Relaxed structures from a DFT study of these cases:
- dicarbonyl(cyclopentadienyl)(ethyl)ruthenium adsorbed on a full inhibitor layer of (dimethylamino)trimethylsilane (bound by SiMe3(NMe2) → SiC5H14N* + ½ H2; 1.9 per nm²) on bare Ru(0001)
- the reaction RuCpEt(CO)2 → Ru(C5H5)Et(CO)* + CO* (RuCpEt(CO)2 = dicarbonyl(cyclopentadienyl)(ethyl)ruthenium) at a full inhibitor layer of (dimethylamino)trimethylsilane (bound by SiMe3(NMe2) → SiC5H14N* + ½ H2; 1.9 per nm²) on bare Ru(0001)
- the reaction RuCpEt(CO)2 → C9H9O2Ru* + H* (by C-H scission; RuCpEt(CO)2 = dicarbonyl(cyclopentadienyl)(ethyl)ruthenium) at a full inhibitor layer of (dimethylamino)trimethylsilane (bound by SiMe3(NMe2) → SiC5H14N* + ½ H2; 1.9 per nm²) on bare Ru(0001)
- the reaction [C5H14NSi]* + RuCpEt(CO)2 → Et* + [C5H14NSi]Ru(C5H5)(CO)2* (RuCpEt(CO)2 = dicarbonyl(cyclopentadienyl)(ethyl)ruthenium) at a full inhibitor layer of (dimethylamino)trimethylsilane (bound by SiMe3(NMe2) → SiC5H14N* + ½ H2; 1.9 per nm²) on bare Ru(0001)
- dicarbonyl(cyclopentadienyl)(ethyl)ruthenium adsorbed on a full inhibitor layer of (dimethylamino)trimethylsilane (bound by SiMe3(NMe2) → SiC5H14N* + ½ H2; 1.9 per nm²), less one molecule per cell, on bare Ru(0001)
- the reaction RuCpEt(CO)2 → Ru(C5H5)Et(CO)* + CO* (RuCpEt(CO)2 = dicarbonyl(cyclopentadienyl)(ethyl)ruthenium) at a full inhibitor layer of (dimethylamino)trimethylsilane (bound by SiMe3(NMe2) → SiC5H14N* + ½ H2; 1.9 per nm²), less one molecule per cell, on bare Ru(0001)

They can include metastable forms and reference structures, such as a clean host or a free molecule. Learned potentials proposed many of the starting structures, and made any amorphous part.

A slab (C24H52N3O2Ru101Si3), relaxed in r2SCAN+rVV10 with the first 50 atoms held:
185
Lattice="13.485 0 0 -6.7425 11.6784 0 0 0 30" pbc="T T F"
Ru 0 1.557 6
Ru 2.697 1.557 6
Ru 5.394 1.557 6
Ru 8.091 1.557 6
Ru 10.788 1.557 6
Ru -1.349 3.893 6
Ru 1.348 3.893 6
Ru 4.045 3.893 6
Ru 6.742 3.893 6
Ru 9.439 3.893 6
Ru -2.697 6.229 6
Ru 0 6.229 6
Ru 2.697 6.229 6
Ru 5.394 6.229 6
Ru 8.091 6.229 6
Ru -4.046 8.564 6
Ru -1.349 8.564 6
Ru 1.348 8.564 6
Ru 4.045 8.564 6
Ru 6.742 8.564 6
Ru -5.394 10.9 6
Ru -2.697 10.9 6
Ru 0 10.9 6
Ru 2.697 10.9 6
Ru 5.394 10.9 6
Ru 1.348 0.779 8.126
Ru 4.045 0.779 8.126
Ru 6.742 0.779 8.126
Ru 9.439 0.779 8.126
Ru 12.136 0.779 8.126
Ru 0 3.114 8.126
Ru 2.697 3.114 8.126
Ru 5.394 3.114 8.126
Ru 8.091 3.114 8.126
Ru 10.788 3.114 8.126
Ru -1.349 5.45 8.126
Ru 1.348 5.45 8.126
Ru 4.045 5.45 8.126
Ru 6.742 5.45 8.126
Ru 9.439 5.45 8.126
Ru -2.697 7.786 8.126
Ru 0 7.786 8.126
Ru 2.697 7.786 8.126
Ru 5.394 7.786 8.126
Ru 8.091 7.786 8.126
Ru -4.046 10.121 8.126
Ru -1.349 10.121 8.126
Ru 1.348 10.121 8.126
Ru 4.045 10.121 8.126
Ru 6.742 10.121 8.126
Ru 0.003 1.568 10.248
Ru 2.695 1.564 10.25
Ru 4.051 3.902 10.249
Ru 9.443 3.893 10.25
Ru 0.004 6.221 10.25
Ru -1.342 8.56 10.247
Ru 4.036 8.566 10.247
Ru 0.009 10.89 10.25
Ru 5.397 1.565 10.253
Ru 8.09 1.562 10.25
Ru 10.785 1.554 10.25
Ru -1.335 3.891 10.256
Ru 1.344 3.889 10.262
Ru 6.738 3.904 10.257
Ru -2.694 6.223 10.254
Ru 2.696 6.228 10.26
Ru 5.4 6.225 10.262
Ru 8.078 6.227 10.25
Ru -4.058 8.556 10.252
Ru 1.346 8.572 10.261
Ru 6.737 8.561 10.25
Ru -5.395 10.914 10.25
Ru -2.683 10.893 10.252
Ru 2.689 10.89 10.256
Ru 5.386 10.9 10.253
Ru 1.341 0.744 12.328
Ru 4.061 0.793 12.282
Ru 6.737 0.821 12.275
Ru 9.462 0.795 12.29
Ru 12.105 0.753 12.275
Ru 2.729 3.13 12.313
Ru 5.398 3.096 12.289
Ru 8.099 3.088 12.29
Ru 10.765 3.124 12.289
Ru 9.48 5.434 12.276
Ru -1.365 5.46 12.29
Ru 1.369 5.471 12.294
Ru 4.019 5.463 12.294
Ru -2.684 7.764 12.284
Ru 0.002 7.752 12.308
Ru 2.703 7.758 12.292
Ru 5.364 7.802 12.309
Ru 8.124 7.793 12.333
Ru -4.046 10.121 12.277
Ru -1.371 10.144 12.331
Ru 4.064 10.129 12.289
Ru 6.721 10.123 12.283
Ru -0.013 3.101 12.396
Ru 6.76 5.443 12.4
Ru 1.346 10.14 12.4
C 1.256 0.286 14.419
C 8.556 7.934 14.427
C -1.719 10.484 14.416
H 2.987 3.519 14.481
H 4.902 7.815 14.542
H 9.218 0.397 14.643
H 0.171 7.37 14.581
N -0.107 2.993 14.685
H 11.26 3.079 14.673
H 7.889 3.52 14.66
N 6.902 5.397 14.697
H -3.95 7.51 14.702
N 1.315 10.302 14.694
H -6.345 11.333 14.702
H -1.842 11.546 14.682
H 7.467 0.666 14.809
H 11.93 1.44 14.824
H 8.972 4.921 14.817
H -4.937 8.979 14.776
H -2.618 9.956 14.773
H -4.579 11.447 14.768
H 5.537 3.802 14.891
H 0.958 4.819 14.873
H -0.806 4.969 14.915
H 4.79 5.41 14.911
H 2.335 8.452 14.91
H 3.372 9.889 14.904
C 8.297 0.018 15.115
C -1.419 2.483 15.13
C 8.003 4.513 15.126
C 0.041 4.352 15.241
C 5.653 4.832 15.249
Si 1.2 1.891 15.321
C 2.808 2.835 15.333
Si 7.207 7.074 15.344
C 2.413 9.486 15.251
Si -0.299 9.759 15.338
H 3.647 2.134 15.362
C -0.3 7.894 15.432
C 5.586 7.995 15.391
H 5.777 9.072 15.423
H -1.331 7.533 15.492
H 8.424 0.084 16.204
H 11.968 2.555 16.223
H 2.863 3.468 16.225
H 7.998 4.377 16.216
O 2.756 6.275 16.247
H 0.066 4.328 16.34
H 5.672 4.817 16.35
H 0.24 7.564 16.325
H 5.021 7.716 16.287
H 2.405 9.508 16.352
C 0.8 1.585 17.141
C -0.372 10.342 17.135
C 7.711 6.87 17.152
H -0.513 11.422 17.218
H -0.058 0.925 17.282
C 2.33 6.052 17.295
H 8.718 6.461 17.266
H 1.668 1.098 17.594
H 7.712 7.864 17.609
H -1.241 9.871 17.605
H 0.628 2.509 17.701
H -1.058 5.859 17.736
H 7.023 6.25 17.733
H 0.513 10.072 17.721
H 3.397 8.431 18.269
C -0.591 5.926 18.707
H -0.122 8.113 18.878
Ru 1.678 5.694 18.983
O 3.402 3.242 19.113
C 2.743 4.185 19.059
H 4.302 6.361 19.339
C -0.083 7.124 19.306
C 3.331 8.279 19.349
H -0.64 3.824 19.442
C -0.371 4.856 19.604
C 3.376 6.804 19.71
H 2.413 8.765 19.688
H 4.171 8.819 19.803
C 0.435 6.779 20.582
C 0.278 5.384 20.769
H 3.368 6.662 20.793
H 0.908 7.458 21.274
H 0.569 4.822 21.643

A slab (C24H52N3O2Ru101Si3), relaxed in r2SCAN+rVV10 with the first 50 atoms held:
185
Lattice="13.485 0 0 -6.7425 11.6784 0 0 0 30" pbc="T T F"
Ru 0 1.557 6
Ru 2.697 1.557 6
Ru 5.394 1.557 6
Ru 8.091 1.557 6
Ru 10.788 1.557 6
Ru -1.349 3.893 6
Ru 1.348 3.893 6
Ru 4.045 3.893 6
Ru 6.742 3.893 6
Ru 9.439 3.893 6
Ru -2.697 6.229 6
Ru 0 6.229 6
Ru 2.697 6.229 6
Ru 5.394 6.229 6
Ru 8.091 6.229 6
Ru -4.046 8.564 6
Ru -1.349 8.564 6
Ru 1.348 8.564 6
Ru 4.045 8.564 6
Ru 6.742 8.564 6
Ru -5.394 10.9 6
Ru -2.697 10.9 6
Ru 0 10.9 6
Ru 2.697 10.9 6
Ru 5.394 10.9 6
Ru 1.348 0.779 8.126
Ru 4.045 0.779 8.126
Ru 6.742 0.779 8.126
Ru 9.439 0.779 8.126
Ru 12.136 0.779 8.126
Ru 0 3.114 8.126
Ru 2.697 3.114 8.126
Ru 5.394 3.114 8.126
Ru 8.091 3.114 8.126
Ru 10.788 3.114 8.126
Ru -1.349 5.45 8.126
Ru 1.348 5.45 8.126
Ru 4.045 5.45 8.126
Ru 6.742 5.45 8.126
Ru 9.439 5.45 8.126
Ru -2.697 7.786 8.126
Ru 0 7.786 8.126
Ru 2.697 7.786 8.126
Ru 5.394 7.786 8.126
Ru 8.091 7.786 8.126
Ru -4.046 10.121 8.126
Ru -1.349 10.121 8.126
Ru 1.348 10.121 8.126
Ru 4.045 10.121 8.126
Ru 6.742 10.121 8.126
Ru 2.694 1.566 10.239
Ru 5.397 1.569 10.245
Ru 8.095 1.56 10.249
Ru 4.045 3.892 10.25
Ru -2.687 6.22 10.246
Ru -1.339 8.561 10.24
Ru 4.044 8.566 10.249
Ru 6.735 8.558 10.24
Ru 5.384 10.895 10.245
Ru 0.008 1.568 10.251
Ru 10.783 1.56 10.252
Ru -1.338 3.888 10.255
Ru 1.347 3.885 10.262
Ru 6.742 3.903 10.255
Ru 9.44 3.889 10.25
Ru -0.001 6.228 10.25
Ru 2.697 6.227 10.258
Ru 5.402 6.232 10.262
Ru 8.078 6.23 10.252
Ru -4.059 8.57 10.252
Ru 1.342 8.569 10.262
Ru -5.382 10.908 10.251
Ru -2.696 10.885 10.252
Ru 0.007 10.887 10.251
Ru 2.689 10.895 10.254
Ru 12.13 0.748 12.295
Ru 1.308 0.756 12.337
Ru 4.038 0.769 12.297
Ru 6.722 0.801 12.295
Ru 9.448 0.806 12.292
Ru 2.72 3.12 12.295
Ru 5.36 3.13 12.286
Ru 8.112 3.093 12.292
Ru 10.761 3.109 12.292
Ru 4.026 5.443 12.296
Ru -1.316 5.468 12.288
Ru 1.355 5.471 12.296
Ru 9.47 5.456 12.298
Ru -2.696 7.798 12.299
Ru -0.004 7.76 12.296
Ru 2.713 7.767 12.294
Ru 5.373 7.804 12.294
Ru 8.136 7.758 12.339
Ru -4.044 10.12 12.299
Ru 4.05 10.087 12.285
Ru 6.758 10.114 12.3
Ru -1.347 10.17 12.337
Ru 0.004 3.147 12.411
Ru 6.708 5.438 12.411
Ru 1.383 10.099 12.412
C 0.048 0.224 14.034
C 9.201 6.92 14.047
C -1.159 11.521 14.034
H 12.397 0.456 14.156
H 6.348 0.715 14.155
H 9.576 5.823 14.163
H 4.667 0.292 14.474
H -3.437 7.494 14.481
H 6.858 10.88 14.465
N -0.012 3.09 14.749
N 6.732 5.442 14.743
N 1.367 10.146 14.74
H 11.421 2.528 14.848
H 6.55 3.343 14.823
H -1.756 4.27 14.834
H 3.26 11.069 14.828
H 8.644 0.527 14.853
H 3.055 2.046 14.928
H 8.222 3.924 14.856
H -1.081 8.022 14.888
H 6.141 8.623 14.937
H 1.842 4.111 14.971
H 4.728 4.809 14.953
H 0.409 5.145 14.993
H 4.936 6.564 14.965
H 1.33 8.03 14.971
H 2.941 8.756 14.966
C -1.395 3.311 15.223
C 7.208 4.124 15.219
C 2.25 11.234 15.22
Si 0.631 1.475 15.284
C 0.811 4.177 15.32
C 5.373 5.624 15.303
Si 7.822 6.788 15.293
C 1.908 8.89 15.309
Si -0.351 10.397 15.281
C 2.446 1.571 15.701
C 6.85 8.323 15.712
C -1.15 8.763 15.689
H 2.809 0.544 15.816
H 7.568 9.143 15.831
H -2.214 8.944 15.881
H -1.443 3.329 16.321
H 7.198 4.072 16.316
H 2.293 11.252 16.317
H 0.795 4.142 16.42
H 5.394 5.603 16.402
H 1.906 8.93 16.408
H -0.695 8.358 16.598
H 2.596 2.092 16.652
H 6.318 8.197 16.661
H 6.798 0.667 16.817
H 12.212 0.893 16.837
H 9.276 5.413 16.829
C -0.194 1.037 16.922
O 2.709 6.177 16.855
C 8.6 6.265 16.929
C -0.319 11.324 16.919
H -1.387 5.959 16.988
H 0.233 0.091 17.271
H 9.19 7.106 17.309
H -1.347 11.392 17.289
H -0.006 1.777 17.706
H 7.857 6.022 17.694
C 1.931 6.354 17.687
H 0.273 10.819 17.686
C -1.263 5.975 18.06
H -0.478 3.922 18.522
H -1.936 8.024 18.608
C -0.767 4.901 18.87
C -1.55 7.064 18.914
Ru 0.702 6.652 19.036
C 1.379 8.355 19.245
O 1.794 9.424 19.372
H 3.212 6.229 20.024
C -0.768 5.338 20.218
C -1.234 6.676 20.257
H 2.145 4.888 20.398
C 2.222 5.978 20.406
H -0.431 4.761 21.065
H -1.358 7.283 21.14
C 2.058 6.53 21.812
H 2.171 7.615 21.836
H 1.081 6.298 22.24
H 2.814 6.11 22.486

A slab (C15H42N3Ru100Si3), relaxed in r2SCAN+rVV10 with the first 50 atoms held:
163
Lattice="13.485 0 0 -6.7425 11.6784 0 0 0 25" pbc="T T F"
Ru 0 1.557 6
Ru 2.697 1.557 6
Ru 5.394 1.557 6
Ru 8.091 1.557 6
Ru 10.788 1.557 6
Ru -1.349 3.893 6
Ru 1.348 3.893 6
Ru 4.045 3.893 6
Ru 6.742 3.893 6
Ru 9.439 3.893 6
Ru -2.697 6.229 6
Ru 0 6.229 6
Ru 2.697 6.229 6
Ru 5.394 6.229 6
Ru 8.091 6.229 6
Ru -4.046 8.564 6
Ru -1.349 8.564 6
Ru 1.348 8.564 6
Ru 4.045 8.564 6
Ru 6.742 8.564 6
Ru -5.394 10.9 6
Ru -2.697 10.9 6
Ru 0 10.9 6
Ru 2.697 10.9 6
Ru 5.394 10.9 6
Ru 1.348 0.779 8.126
Ru 4.045 0.779 8.126
Ru 6.742 0.779 8.126
Ru 9.439 0.779 8.126
Ru 12.136 0.779 8.126
Ru 0 3.114 8.126
Ru 2.697 3.114 8.126
Ru 5.394 3.114 8.126
Ru 8.091 3.114 8.126
Ru 10.788 3.114 8.126
Ru -1.349 5.45 8.126
Ru 1.348 5.45 8.126
Ru 4.045 5.45 8.126
Ru 6.742 5.45 8.126
Ru 9.439 5.45 8.126
Ru -2.697 7.786 8.126
Ru 0 7.786 8.126
Ru 2.697 7.786 8.126
Ru 5.394 7.786 8.126
Ru 8.091 7.786 8.126
Ru -4.046 10.121 8.126
Ru -1.349 10.121 8.126
Ru 1.348 10.121 8.126
Ru 4.045 10.121 8.126
Ru 6.742 10.121 8.126
Ru 2.693 1.565 10.241
Ru 5.397 1.57 10.246
Ru 8.096 1.56 10.248
Ru 4.047 3.892 10.25
Ru 9.44 3.887 10.248
Ru -2.686 6.221 10.247
Ru -0.002 6.227 10.25
Ru -1.339 8.561 10.242
Ru 4.044 8.568 10.249
Ru 6.734 8.558 10.241
Ru 5.383 10.895 10.246
Ru 0.008 1.567 10.252
Ru 10.782 1.559 10.251
Ru -1.337 3.887 10.254
Ru 1.348 3.885 10.26
Ru 6.742 3.904 10.255
Ru 2.697 6.227 10.255
Ru 5.402 6.231 10.259
Ru 8.079 6.23 10.25
Ru -4.056 8.571 10.254
Ru 1.342 8.569 10.26
Ru -5.382 10.908 10.253
Ru -2.697 10.886 10.254
Ru 0.006 10.887 10.251
Ru 2.687 10.894 10.255
Ru 12.128 0.75 12.296
Ru 1.304 0.754 12.339
Ru 4.041 0.771 12.302
Ru 6.724 0.801 12.296
Ru 9.445 0.804 12.294
Ru 2.722 3.12 12.294
Ru 5.364 3.134 12.288
Ru 8.113 3.094 12.293
Ru 10.761 3.106 12.292
Ru 4.028 5.442 12.292
Ru -1.314 5.464 12.287
Ru 1.357 5.473 12.291
Ru 9.471 5.451 12.295
Ru -2.698 7.794 12.305
Ru -0.005 7.759 12.294
Ru 2.715 7.768 12.29
Ru 5.372 7.805 12.293
Ru 8.137 7.76 12.338
Ru -4.046 10.121 12.3
Ru 4.046 10.089 12.288
Ru 6.755 10.111 12.3
Ru -1.348 10.17 12.339
Ru 0.012 3.146 12.41
Ru 6.71 5.448 12.409
Ru 1.373 10.091 12.411
C 0.034 0.234 14.037
C 9.241 6.915 14.025
C -1.166 11.548 14.028
H 9.597 5.81 14.147
H 12.383 0.463 14.155
H 6.353 0.732 14.151
H 4.66 0.333 14.457
H -3.381 7.474 14.453
H 6.842 10.888 14.465
N 0.041 3.109 14.753
H 6.457 3.415 14.841
H -1.635 4.384 14.834
N 6.739 5.502 14.75
N 1.31 10.084 14.751
H 3.262 10.877 14.845
H 8.726 0.42 14.871
H 11.448 2.661 14.872
H 8.153 3.917 14.873
H 4.707 4.965 14.939
H 0.581 5.139 14.927
H 5 6.708 14.941
H 1.13 7.975 14.939
H 2.788 8.589 14.94
H 3.053 1.937 14.993
H 1.95 4.021 14.956
H -1.183 8.06 15.019
H 6.262 8.698 14.994
C -1.326 3.411 15.235
C 7.15 4.166 15.236
C 2.265 11.105 15.238
Si 0.605 1.469 15.307
C 0.924 4.165 15.297
C 5.385 5.751 15.295
Si 7.887 6.806 15.299
C 1.768 8.785 15.295
Si -0.393 10.429 15.3
C 6.987 8.377 15.745
C -1.32 8.87 15.739
H -2.388 9.12 15.741
H 2.73 0.425 15.838
C 2.417 1.472 15.75
H 7.741 9.168 15.828
H -1.365 3.451 16.331
H 7.138 4.119 16.333
H 2.31 11.121 16.335
H 0.895 4.175 16.397
H 5.394 5.739 16.396
H 1.772 8.797 16.396
H 2.582 1.956 16.717
H 6.491 8.28 16.716
H -1.05 8.522 16.742
H 6.882 0.714 16.783
H 12.131 0.927 16.793
H 9.326 5.366 16.778
C -0.279 1.074 16.921
C 8.681 6.237 16.908
C -0.292 11.398 16.911
H 0.134 0.14 17.315
H 9.304 7.054 17.285
H -1.31 11.528 17.292
H -0.128 1.842 17.685
H 7.946 6.005 17.684
H 0.278 10.875 17.685

A slab (C15H42N3Ru100Si3), relaxed in r2SCAN+rVV10 with the first 50 atoms held:
163
Lattice="13.485 0 0 -6.7425 11.6784 0 0 0 25" pbc="T T F"
Ru 0 1.557 6
Ru 2.697 1.557 6
Ru 5.394 1.557 6
Ru 8.091 1.557 6
Ru 10.788 1.557 6
Ru -1.349 3.893 6
Ru 1.348 3.893 6
Ru 4.045 3.893 6
Ru 6.742 3.893 6
Ru 9.439 3.893 6
Ru -2.697 6.229 6
Ru 0 6.229 6
Ru 2.697 6.229 6
Ru 5.394 6.229 6
Ru 8.091 6.229 6
Ru -4.046 8.564 6
Ru -1.349 8.564 6
Ru 1.348 8.564 6
Ru 4.045 8.564 6
Ru 6.742 8.564 6
Ru -5.394 10.9 6
Ru -2.697 10.9 6
Ru 0 10.9 6
Ru 2.697 10.9 6
Ru 5.394 10.9 6
Ru 1.348 0.779 8.126
Ru 4.045 0.779 8.126
Ru 6.742 0.779 8.126
Ru 9.439 0.779 8.126
Ru 12.136 0.779 8.126
Ru 0 3.114 8.126
Ru 2.697 3.114 8.126
Ru 5.394 3.114 8.126
Ru 8.091 3.114 8.126
Ru 10.788 3.114 8.126
Ru -1.349 5.45 8.126
Ru 1.348 5.45 8.126
Ru 4.045 5.45 8.126
Ru 6.742 5.45 8.126
Ru 9.439 5.45 8.126
Ru -2.697 7.786 8.126
Ru 0 7.786 8.126
Ru 2.697 7.786 8.126
Ru 5.394 7.786 8.126
Ru 8.091 7.786 8.126
Ru -4.046 10.121 8.126
Ru -1.349 10.121 8.126
Ru 1.348 10.121 8.126
Ru 4.045 10.121 8.126
Ru 6.742 10.121 8.126
Ru 0.008 1.562 10.246
Ru 2.699 1.568 10.235
Ru -1.35 3.887 10.247
Ru 6.739 3.884 10.246
Ru -1.344 8.557 10.242
Ru 1.345 8.56 10.246
Ru 4.042 8.566 10.225
Ru 6.735 8.561 10.249
Ru -2.693 10.897 10.222
Ru 0.001 10.902 10.246
Ru 2.696 10.906 10.247
Ru 5.388 10.892 10.236
Ru 5.404 1.557 10.274
Ru 8.087 1.556 10.267
Ru 10.776 1.561 10.252
Ru 1.35 3.89 10.255
Ru 4.048 3.907 10.275
Ru 9.439 3.894 10.26
Ru -2.699 6.227 10.251
Ru 0.002 6.227 10.253
Ru 2.705 6.225 10.253
Ru 5.379 6.228 10.252
Ru 8.102 6.227 10.252
Ru -4.046 8.565 10.262
Ru -5.379 10.904 10.264
Ru 4.028 0.782 12.309
Ru 9.454 0.779 12.296
Ru 12.137 0.769 12.305
Ru 2.682 3.099 12.296
Ru 5.39 3.111 12.297
Ru 8.106 3.126 12.298
Ru 10.778 3.128 12.303
Ru 0.002 3.16 12.305
Ru 1.329 5.439 12.294
Ru 9.481 5.43 12.309
Ru -1.345 5.452 12.307
Ru 6.77 5.452 12.306
Ru -2.683 7.75 12.297
Ru -0.003 7.775 12.29
Ru 2.686 7.811 12.275
Ru 5.434 7.762 12.321
Ru 8.085 7.786 12.317
Ru -3.997 10.102 12.334
Ru -1.357 10.121 12.323
Ru 1.375 10.089 12.277
Ru 4.01 10.103 12.286
Ru 6.745 10.148 12.307
Ru 1.279 0.786 12.363
Ru 6.782 0.76 12.4
Ru 4.009 5.469 12.414
C 0.045 0.085 13.998
C 6.565 6.992 14.01
C -2.459 10.928 14.004
H 12.417 0.427 14.129
H 3.987 0.358 14.176
H 6.861 5.888 14.191
H 6.713 10.629 14.201
H 7.445 7.551 14.423
H -3.333 10.36 14.417
N 6.825 0.551 14.739
N 4.004 5.74 14.759
H 3.512 8.922 14.807
H 0.617 9.047 14.785
H 8.849 1.124 14.898
H 7.037 2.637 14.907
H 3.818 3.653 14.91
H 1.964 5.216 14.926
H 2.264 6.955 14.879
H 1.851 11.05 14.855
H 5.367 2.052 14.984
H 5.474 4.259 15.04
H 1.533 2.874 15.149
C 8.194 0.311 15.24
H 11.443 2.541 15.249
Si 5.158 7.061 15.244
Si -1.046 10.885 15.236
C 6.39 1.844 15.298
C 4.439 4.45 15.324
C 2.642 6.008 15.266
H 2.772 1.662 15.391
H -0.86 8.469 15.533
C 4.278 8.679 15.549
C -0.133 9.288 15.544
H 5.021 9.481 15.501
Si 0.549 0.683 15.745
C 1.825 2.035 15.785
H -0.583 3.3 15.901
H 10.902 0.146 16.02
C -1.389 2.604 16.139
H -4.744 10.404 16.118
H 8.216 0.293 16.341
H 6.444 1.85 16.395
H 4.352 4.438 16.42
H 2.628 6.03 16.367
N 12.619 1.306 16.538
H 3.831 8.693 16.549
H 0.345 9.311 16.529
C -5.578 10.853 16.664
H 1.976 2.391 16.809
H 7.14 10.081 16.761
C 11.54 0.399 16.884
H 4.333 0.529 16.905
H 6.524 5.731 16.892
C 5.879 6.61 16.923
C -1.754 11.335 16.922
H 11.502 3.034 16.955
H 6.489 7.452 17.265
H -2.346 10.486 17.277
H 5.189 11.148 17.3
H 10.898 0.86 17.644
H 5.106 6.444 17.679
H -5.225 11.112 17.665
H -0.969 11.51 17.664

A slab (C24H52N3O2Ru101Si3), relaxed in r2SCAN+rVV10 with the first 50 atoms held:
185
Lattice="13.485 0 0 -6.7425 11.6784 0 0 0 30" pbc="T T F"
Ru 0 1.557 6
Ru 2.697 1.557 6
Ru 5.394 1.557 6
Ru 8.091 1.557 6
Ru 10.788 1.557 6
Ru -1.349 3.893 6
Ru 1.348 3.893 6
Ru 4.045 3.893 6
Ru 6.742 3.893 6
Ru 9.439 3.893 6
Ru -2.697 6.229 6
Ru 0 6.229 6
Ru 2.697 6.229 6
Ru 5.394 6.229 6
Ru 8.091 6.229 6
Ru -4.046 8.564 6
Ru -1.349 8.564 6
Ru 1.348 8.564 6
Ru 4.045 8.564 6
Ru 6.742 8.564 6
Ru -5.394 10.9 6
Ru -2.697 10.9 6
Ru 0 10.9 6
Ru 2.697 10.9 6
Ru 5.394 10.9 6
Ru 1.348 0.779 8.126
Ru 4.045 0.779 8.126
Ru 6.742 0.779 8.126
Ru 9.439 0.779 8.126
Ru 12.136 0.779 8.126
Ru 0 3.114 8.126
Ru 2.697 3.114 8.126
Ru 5.394 3.114 8.126
Ru 8.091 3.114 8.126
Ru 10.788 3.114 8.126
Ru -1.349 5.45 8.126
Ru 1.348 5.45 8.126
Ru 4.045 5.45 8.126
Ru 6.742 5.45 8.126
Ru 9.439 5.45 8.126
Ru -2.697 7.786 8.126
Ru 0 7.786 8.126
Ru 2.697 7.786 8.126
Ru 5.394 7.786 8.126
Ru 8.091 7.786 8.126
Ru -4.046 10.121 8.126
Ru -1.349 10.121 8.126
Ru 1.348 10.121 8.126
Ru 4.045 10.121 8.126
Ru 6.742 10.121 8.126
Ru 0.008 1.551 10.211
Ru 8.091 1.557 10.246
Ru 1.351 3.89 10.244
Ru 6.735 3.886 10.237
Ru 9.445 3.904 10.245
Ru -2.697 6.224 10.216
Ru 5.376 6.229 10.247
Ru 8.106 6.225 10.249
Ru -1.353 8.543 10.25
Ru 4.028 8.566 10.219
Ru 6.725 8.57 10.248
Ru -5.395 10.92 10.23
Ru -2.678 10.886 10.249
Ru 5.385 10.896 10.25
Ru 2.695 1.563 10.258
Ru 5.403 1.563 10.268
Ru 10.788 1.552 10.253
Ru -1.343 3.897 10.252
Ru 4.055 3.908 10.275
Ru -0.009 6.221 10.253
Ru 2.705 6.227 10.256
Ru -4.027 8.558 10.265
Ru 1.337 8.562 10.263
Ru -0.004 10.91 10.267
Ru 2.692 10.902 10.251
Ru 4.063 0.753 12.32
Ru 9.474 0.789 12.279
Ru 12.107 0.793 12.292
Ru 0.048 3.09 12.336
Ru 2.706 3.099 12.296
Ru 5.385 3.134 12.296
Ru 8.121 3.142 12.256
Ru 10.764 3.095 12.284
Ru 1.36 5.429 12.299
Ru 9.481 5.435 12.321
Ru 6.749 5.452 12.3
Ru 0.005 7.783 12.306
Ru 2.686 7.805 12.273
Ru 5.426 7.772 12.307
Ru 8.051 7.785 12.279
Ru -4.082 10.149 12.272
Ru 1.364 10.103 12.309
Ru 4.033 10.108 12.279
Ru -1.359 10.152 12.339
Ru 6.739 10.155 12.303
Ru 1.335 0.777 12.372
Ru 6.797 0.843 12.373
Ru 4.016 5.489 12.418
Ru -1.31 5.422 12.488
Ru -2.709 7.768 12.472
C -0.291 4.393 13.872
C 6.545 7.036 14.011
C -5.547 11.123 14.071
H 6.796 5.925 14.19
H 7.042 10.413 14.227
C -1.934 10.987 14.219
H 4.353 0.351 14.281
H -4.679 10.438 14.255
H -0.209 7.157 14.433
H 7.439 7.59 14.38
C -3.416 7.938 14.351
H 1.736 10.154 14.391
H 11.98 0.001 14.507
H 9.053 0.464 14.692
N 7.015 1.048 14.684
H 6.599 3.098 14.665
H 8.276 4.368 14.744
Ru -2.729 6.129 14.664
H 2.34 7.343 14.706
H -2.68 10.349 14.694
H 11.99 1.771 14.763
H 8.767 2.204 14.762
N 3.946 5.949 14.764
H 3.903 9.302 14.759
H 1.862 5.647 14.948
H 5.189 2.081 14.959
H 3.554 3.895 14.978
O -0.04 4.229 15.033
C 8.406 1.238 15.116
O -3.94 8.713 15.105
C 6.249 2.196 15.181
H 1.82 2.584 15.17
H 10.66 3.19 15.248
C 2.613 6.401 15.196
H 0.701 8.955 15.175
C 1.015 9.991 15.221
C 11.958 0.791 15.276
H 5.23 4.369 15.281
Si 5.179 7.186 15.273
C -0.954 7.266 15.255
H -1.269 8.31 15.252
Si -0.422 11.176 15.263
C 4.193 4.656 15.426
C 9.057 4.749 15.384
H 3.243 1.624 15.617
C 4.473 8.883 15.593
C 10.304 4.118 15.668
Si 1.172 0.278 15.776
H 10.98 0.701 15.765
H 5.308 9.562 15.804
C 2.201 1.831 15.864
C 9.014 5.965 16.116
H 8.227 6.696 16.095
H 1.62 10.132 16.125
N 13.012 0.607 16.235
H 8.495 1.214 16.214
H 6.381 2.333 16.264
H 2.59 6.554 16.285
H 3.981 4.708 16.503
H 3.839 8.866 16.485
C -2.463 4.946 16.559
H 0.164 5.968 16.609
C -0.255 6.972 16.576
H 0.571 7.675 16.742
C -3.267 6.096 16.843
H 2.174 2.252 16.875
H -1.482 4.735 16.944
H -3.836 10.566 16.905
H 6.301 5.723 17.03
C 5.77 6.675 16.988
H -5.425 9.828 17.053
C -4.894 10.781 17.067
C -0.9 11.331 17.074
H 4.999 0.328 17.231
H -0.612 2.524 17.156
C -0.66 1.454 17.404
H -0.925 7.093 17.43
H 6.438 7.449 17.379
H -1.203 10.344 17.438
H -3.018 6.923 17.487
H 4.92 6.618 17.675
H -0.067 11.664 17.701
H 11.848 1.255 17.86
H -5.001 11.218 18.064
H 0.104 1.245 18.156
